Relaxed surfaces of SrO2Tl2 (R-3m)

Miller indices refer to the conventional cell with roughly a = 3.6 Å, c = 29.1 Å. A slab's termination, or an adsorbate's site, needn't be the most stable one. Unless it was free, the lattice is the bulk crystal's, which may come from another functional.

A (0001) slab (4 O, 2 Sr and 4 Tl atoms), relaxed in r2SCAN:
10
Lattice="3.6179 0 0 -1.8089 3.1332 0 0 0 30.685" pbc="T T F"
Tl 0 0 7.7
O 1.809 1.044 9.234
Sr 0 2.089 10.656
O 0 0 12.08
Tl 1.809 1.044 13.608
Tl 0 2.089 17.076
O 0 0 18.605
Sr 1.809 1.044 20.029
O 0 2.089 21.451
Tl 0 0 22.985
